Relaxed structures: P42/mnm RuO2(100) on P42/mnm ZnF2(100)

1 cell of RuO2(100) on 1 of ZnF2(100), with [001] along [001]; the film is strained by +4.8% and +0.7% in the plane and −5.1% along its normal. The learned potential PET-MAD placed the film on the substrate, for up to three pairs of terminations. DFT then relaxed up to 6 Å on each side of the interface, with the rest of the substrate held and the rest of the film rigid, and the same atoms of each slab alone.

The interface (16 F, 12 O, 6 Ru and 8 Zn atoms), relaxed in r2SCAN+rVV10:
42
Lattice="3.132 0 0 0 4.683 0 0 0 44.8" pbc="T T F"
F 3.129 1.725 6.752
Zn 1.564 2.306 7.726
F 3.131 3.37 8.602
F 1.568 0.973 9.216
Zn 0.001 0.006 10.101
F 1.568 3.748 11.004
F 0 1.41 11.539
Zn 1.566 2.341 12.445
F 0 3.265 13.369
F 1.566 0.924 13.863
Zn 0 0 14.787
F 1.566 3.76 15.71
F 0 1.418 16.205
Zn 1.566 2.341 17.128
F 0 3.265 18.052
F 1.566 0.924 18.546
Zn 0 0 19.47
F 1.566 3.783 20.415
F 0 1.45 20.854
Zn 1.566 2.336 21.802
F 0 3.21 22.776
F 1.566 0.831 23.131
Zn 0 0.005 24.123
F 1.566 3.666 25.072
O 0 1.39 25.507
Ru 1.566 2.115 26.444
O 0 3.017 27.276
O 1.566 0.681 27.648
Ru 0 4.508 28.524
O 1.566 3.663 29.419
O 0 1.323 29.765
Ru 1.566 2.163 30.657
O 3.132 2.998 31.556
O 1.567 0.651 31.86
Ru 0.001 4.522 32.772
O 1.568 3.684 33.663
O 0.003 1.343 34.012
Ru 1.569 2.186 34.902
O 0.003 3.014 35.816
O 1.567 0.729 36.189
Ru 0.001 4.44 37.044
O 1.565 3.922 37.994

The strained slab of P42/mnm RuO2(100) alone (12 O and 6 Ru atoms), relaxed in r2SCAN+rVV10:
18
Lattice="3.132 0 0 0 4.683 0 0 0 25.6" pbc="T T F"
O 3.131 1.583 6.523
Ru 1.566 2.089 7.48
O 0 3.082 8.321
O 1.566 0.669 8.72
Ru 3.132 4.512 9.617
O 1.565 3.653 10.502
O 0 1.312 10.856
Ru 1.566 2.156 11.75
O 3.131 2.993 12.646
O 1.567 0.646 12.951
Ru 0.001 4.517 13.862
O 1.567 3.679 14.754
O 0.003 1.338 15.103
Ru 1.569 2.18 15.992
O 0.002 3.009 16.907
O 1.567 0.724 17.28
Ru 0.001 4.434 18.135
O 1.565 3.916 19.085
